Relaxed structures: RuO2 on ZnTe(001)

The contact is strained to fit the semiconductor's face, in one or more orientations, and the learned potential PET-MAD chose the terminations. DFT then relaxed each cell, with the semiconductor's middle held.

A periodic cell with two interfaces (O48Ru20Te21Zn28), relaxed in r2SCAN:
117
Lattice="4.3237 4.3237 0 -8.6474 4.3237 0 -0.0036 1.8985 36.0817" pbc="T T T"
Zn -2.162 2.162 0.764
Zn -6.486 6.486 0.764
Zn -2.162 6.486 0.764
Te -6.486 4.324 2.293
Te -2.162 4.324 2.293
Te 2.162 4.324 2.293
Zn -4.324 4.324 3.822
Zn 0 4.324 3.822
Zn -4.324 8.647 3.822
Te 0 2.162 5.35
Te -4.324 6.486 5.35
Te 0 6.486 5.35
Zn -2.131 2.091 6.864
Zn -2.173 6.38 6.906
Zn -6.455 6.482 6.914
Te 1.79 4.316 8.324
Te -2.263 4.216 8.39
Te -6.626 4.343 8.484
Zn -4.54 3.747 9.994
Zn 3.191 4.346 10.405
Zn -1.211 4.526 10.828
Zn -6.75 5.598 10.854
O -0.862 6.408 11.137
O -3.071 4.156 11.364
O 0.192 0.839 11.466
O -6.213 7.27 11.515
O 2.082 5.454 11.917
O -3.553 6.815 11.864
O -5.577 4.543 12.005
Zn -3.525 2.404 12.089
O -0.191 3.437 12.084
Ru -3.891 5.224 12.846
Ru -1.929 7.168 12.8
Ru 1.535 3.823 12.946
Ru -0.625 1.703 12.967
O -4.363 3.299 13.679
O -2.125 5.425 13.749
O 1.064 2.156 13.819
O 3.239 4.324 13.823
O 0.561 4.898 14.235
O -1.653 2.718 14.252
O -4.884 5.991 14.291
O -2.738 8.12 14.268
Ru -1.205 4.477 15.112
Ru 0.949 6.633 15.147
Ru -6.571 5.492 15.158
Ru -4.407 7.662 15.181
O -2.921 4.014 16.024
O -8.288 5.061 16.033
O -0.749 6.179 16.036
O -6.132 7.207 16.035
O -0.215 3.468 16.429
O -5.595 4.521 16.514
O 1.955 5.619 16.454
O -3.431 6.685 16.53
Ru -0.655 1.746 17.324
Ru 1.501 3.902 17.327
Ru -3.901 4.99 17.413
Ru -1.737 7.152 17.414
O 3.202 4.372 18.227
O 1.033 2.212 18.251
O -4.337 3.264 18.257
O -2.18 5.429 18.261
O -1.622 2.706 18.69
O 0.547 4.872 18.694
O -4.922 6.006 18.724
O -2.756 8.169 18.718
Ru -1.161 4.406 19.567
Ru -6.644 5.559 19.624
Ru 1.005 6.568 19.566
Ru -4.483 7.738 19.601
O -2.884 3.974 20.405
O -0.727 6.136 20.403
O -6.187 7.29 20.5
O -4.051 9.432 20.548
O -5.609 4.54 20.899
O -3.459 6.706 20.921
O -0.188 3.457 20.963
O 1.927 5.647 21.033
Ru -3.859 4.937 21.72
Ru -1.682 7.109 21.718
Ru -0.678 1.823 21.91
Ru 1.485 3.915 21.857
O -2.163 5.418 22.532
O -0.01 7.574 22.584
O -7.587 6.528 22.683
O 3.095 4.466 22.997
O -2.517 8 23.217
O -1.532 2.806 23.262
O -4.712 5.728 23.265
Zn -4.26 7.492 23.308
O 0.608 4.744 23.57
Zn -6.489 5.401 23.837
Zn 1.039 6.62 23.802
Zn -1.274 4.573 24.046
Zn 2.029 4.285 24.88
Te -2.033 6.257 25.971
Te -6.483 6.371 26.199
Te 2.101 6.454 26.316
Zn -4.146 6.137 27.538
Zn 0.006 1.905 27.745
Zn -0.108 6.201 27.717
Te -4.336 4.072 29.208
Te -4.305 8.325 29.154
Te -0.006 4.06 29.251
Zn -2.166 4.06 30.731
Zn 2.158 4.06 30.731
Zn -2.166 8.384 30.731
Te -6.489 6.222 32.26
Te -2.166 6.222 32.26
Te 2.158 6.222 32.26
Zn -0.004 1.898 33.789
Zn -4.327 6.222 33.789
Zn -0.004 6.222 33.789
Te -4.327 4.06 35.317
Te -0.004 4.06 35.317
Te -4.327 8.384 35.317
